Relaxed structures: I41/amd YPO4(110) on P42/mmc PtS(110)

2 cells of YPO4(110) on 2 of PtS(110), with [001] along [001]; the film is strained by +1.7% and +1.3% in the plane and −1.8% along its normal. The learned potential PET-MAD placed the film on the substrate, for up to three pairs of terminations. DFT then relaxed up to 6 Å on each side of the interface, with the rest of the substrate held and the rest of the film rigid, and the same atoms of each slab alone.

The interface (64 O, 16 P, 36 Pt, 36 S and 16 Y atoms), relaxed in r2SCAN+rVV10:
168
Lattice="0 6.1213 0 -9.8329 0 0 0 0 53.76" pbc="T T F"
S -5.12 1.291 6.743
S -0.203 1.291 6.743
Pt -6.532 5.683 6.676
Pt -1.615 5.683 6.676
S -9.649 4.382 6.752
S -4.732 4.382 6.752
Pt -6.084 2.947 8.005
Pt -1.168 2.947 8.005
Pt -8.697 6.05 8.111
Pt -3.781 6.05 8.111
S -7.415 1.514 9.283
S -2.499 1.514 9.283
S -7.323 4.539 9.3
S -2.407 4.539 9.3
Pt -8.586 3.052 10.529
Pt -3.67 3.052 10.529
Pt -6.127 6.115 10.488
Pt -1.21 6.115 10.488
S -4.916 1.53 11.732
S 0 1.53 11.732
S -4.916 4.591 11.732
S 0 4.591 11.732
Pt -8.604 0 12.961
Pt -3.687 0 12.961
Pt -6.146 3.061 12.961
Pt -1.229 3.061 12.961
S -7.375 1.53 14.191
S -2.458 1.53 14.191
S -7.375 4.591 14.191
S -2.458 4.591 14.191
Pt -6.146 0 15.42
Pt -1.229 0 15.42
Pt -8.604 3.061 15.42
Pt -3.687 3.061 15.42
S -4.916 1.53 16.649
S 0 1.53 16.649
S -4.916 4.591 16.649
S 0 4.591 16.649
Pt -8.604 0 17.878
Pt -3.687 0 17.878
Pt -6.146 3.061 17.878
Pt -1.229 3.061 17.878
S -7.375 1.53 19.107
S -2.458 1.53 19.107
S -7.375 4.591 19.107
S -2.458 4.591 19.107
Pt -6.146 0 20.336
Pt -1.229 0 20.336
Pt -8.604 3.061 20.336
Pt -3.687 3.061 20.336
S -4.916 1.53 21.565
S 0 1.53 21.565
S -4.916 4.591 21.565
S 0 4.591 21.565
Pt -3.675 0.015 22.772
Pt -6.148 3.057 22.807
Pt -1.25 3.065 22.765
Pt -8.603 6.111 22.815
S -7.376 1.51 24.027
S -2.482 1.555 24.013
S -2.441 4.631 23.966
S -7.371 4.582 24.062
Pt -3.792 3.159 25.187
Pt -1.135 6.105 25.206
Pt -6.073 0.082 25.269
Pt -8.646 3.009 25.289
S -0.226 4.445 26.423
S -5.195 1.795 26.469
S -4.762 4.703 26.543
S -9.786 1.429 26.595
Pt -1.717 2.91 26.922
Pt -6.562 3.449 27.09
O -2.88 1.965 28.496
O -7.515 4.982 28.477
O -9.107 2.992 28.78
O -4.464 6.085 28.909
Y -8.266 1.016 29.46
P -3.506 0.972 29.49
P -8.265 4.051 29.466
Y -3.481 4.072 29.476
O -2.445 0.044 30.185
O -7.328 3.145 30.328
O -9.09 5.091 30.287
O -4.194 2.004 30.444
O -1.743 3.498 30.903
O -6.672 0.427 30.979
O -0.038 1.536 30.994
O -4.953 4.596 31.1
P -0.923 2.529 31.792
Y -0.928 5.593 31.818
Y -5.84 2.532 31.901
P -5.849 5.589 31.871
O -1.8 1.574 32.633
O -5.023 0.441 32.736
O -0.085 3.501 32.653
O -6.726 4.64 32.71
O -9.167 0.034 33.391
O -7.467 1.972 33.387
O -4.251 3.084 33.415
O -2.551 5.024 33.369
P -8.31 1.002 34.238
Y -3.394 1.002 34.238
Y -8.31 4.063 34.238
P -3.394 4.063 34.238
O -7.456 0.037 35.083
O -9.163 1.968 35.083
O -2.539 3.098 35.083
O -4.247 5.029 35.083
O -1.789 0.439 35.773
O -4.998 1.567 35.775
O -6.705 3.499 35.773
O -0.082 4.628 35.775
P -5.853 2.534 36.619
Y -0.935 2.534 36.619
Y -5.851 5.594 36.619
P -0.937 5.594 36.619
O -0.086 0.44 37.466
O -6.705 1.566 37.464
O -5.003 3.5 37.466
O -1.788 4.627 37.464
O -4.245 0.035 38.154
O -2.543 1.969 38.154
O -9.161 3.096 38.154
O -7.459 5.03 38.154
Y -8.31 1.002 39
P -3.394 1.002 39
P -8.31 4.063 39
Y -3.394 4.063 39
O -2.539 0.037 39.845
O -4.247 1.968 39.846
O -7.456 3.098 39.845
O -9.163 5.029 39.846
O -6.705 0.439 40.535
O -0.082 1.567 40.538
O -1.789 3.499 40.535
O -4.998 4.628 40.538
Y -5.851 2.534 41.381
P -0.937 2.534 41.381
P -5.853 5.594 41.381
Y -0.935 5.594 41.381
O -5.008 0.442 42.234
O -1.783 1.564 42.232
O -0.091 3.503 42.234
O -6.7 4.625 42.232
O -9.154 0.031 42.915
O -7.469 1.974 42.913
O -4.238 3.092 42.915
O -2.552 5.035 42.913
P -8.311 1.003 43.759
Y -3.394 1.002 43.783
Y -8.311 4.063 43.783
P -3.394 4.064 43.759
O -7.439 0.043 44.599
O -9.181 1.964 44.6
O -2.522 3.104 44.599
O -4.264 5.024 44.6
O -1.872 0.39 45.367
O -4.917 1.614 45.368
O -6.788 3.451 45.367
O 0 4.675 45.368
Y -0.939 2.533 46.064
Y -5.855 5.593 46.064
P -5.852 2.534 46.264
P -0.935 5.594 46.264
O -0.21 0.562 47.056
O -6.577 1.446 47.059
O -5.126 3.622 47.056
O -1.661 4.507 47.059

The strained slab of I41/amd YPO4(110) alone (64 O, 16 P and 16 Y atoms), relaxed in r2SCAN+rVV10:
96
Lattice="0 6.1213 0 -9.8329 0 0 0 0 32" pbc="T T F"
O -2.669 2.099 6.763
O -9.025 2.98 6.762
O -7.585 5.16 6.762
O -4.109 6.041 6.762
P -3.389 1.009 7.56
P -8.306 4.07 7.56
Y -8.306 1.009 7.732
Y -3.389 4.07 7.733
O -7.365 3.154 8.45
O -2.449 0.094 8.45
O -4.329 1.924 8.451
O -9.245 4.985 8.45
O -6.719 0.44 9.208
O -0.059 1.579 9.209
O -1.803 3.5 9.209
O -4.975 4.64 9.209
Y -5.847 2.539 10.031
Y -0.931 5.6 10.031
P -0.931 2.539 10.051
P -5.847 5.6 10.051
O -5.003 0.45 10.897
O -1.775 1.568 10.896
O -0.087 3.511 10.897
O -6.691 4.628 10.896
O -9.152 0.039 11.577
O -7.459 1.98 11.576
O -4.236 3.1 11.577
O -2.543 5.04 11.576
P -8.305 1.009 12.428
Y -3.389 1.01 12.428
Y -8.306 4.07 12.428
P -3.389 4.07 12.428
O -7.451 0.044 13.273
O -9.159 1.975 13.274
O -2.535 3.105 13.273
O -4.242 5.036 13.274
O -1.784 0.446 13.964
O -4.993 1.575 13.966
O -6.701 3.506 13.964
O -0.077 4.635 13.966
P -5.849 2.541 14.81
Y -0.93 2.541 14.81
Y -5.847 5.601 14.81
P -0.932 5.601 14.81
O -0.082 0.447 15.656
O -6.7 1.573 15.655
O -4.998 3.507 15.656
O -1.784 4.634 15.655
O -4.24 0.042 16.345
O -2.538 1.976 16.345
O -9.157 3.103 16.345
O -7.454 5.037 16.345
Y -8.306 1.01 17.191
P -3.389 1.009 17.191
P -8.305 4.07 17.191
Y -3.389 4.07 17.191
O -2.535 0.044 18.036
O -4.242 1.975 18.036
O -7.451 3.105 18.036
O -9.159 5.036 18.036
O -6.701 0.446 18.726
O -0.077 1.575 18.728
O -1.784 3.506 18.726
O -4.993 4.635 18.728
Y -5.847 2.541 19.572
P -0.932 2.541 19.572
P -5.849 5.601 19.572
Y -0.93 5.601 19.572
O -5.003 0.449 20.425
O -1.778 1.571 20.423
O -0.087 3.51 20.425
O -6.695 4.632 20.423
O -9.149 0.038 21.106
O -7.464 1.981 21.104
O -4.233 3.099 21.106
O -2.547 5.042 21.104
P -8.306 1.01 21.95
Y -3.389 1.009 21.974
Y -8.306 4.07 21.974
P -3.39 4.071 21.95
O -7.434 0.05 22.79
O -9.176 1.971 22.791
O -2.518 3.111 22.79
O -4.26 5.031 22.791
O -1.867 0.397 23.558
O -4.912 1.621 23.559
O -6.783 3.458 23.558
O -9.829 4.682 23.559
Y -0.934 2.54 24.255
Y -5.85 5.6 24.255
P -5.847 2.541 24.454
P -0.931 5.601 24.454
O -0.205 0.569 25.247
O -6.572 1.453 25.25
O -5.121 3.629 25.247
O -1.656 4.514 25.25
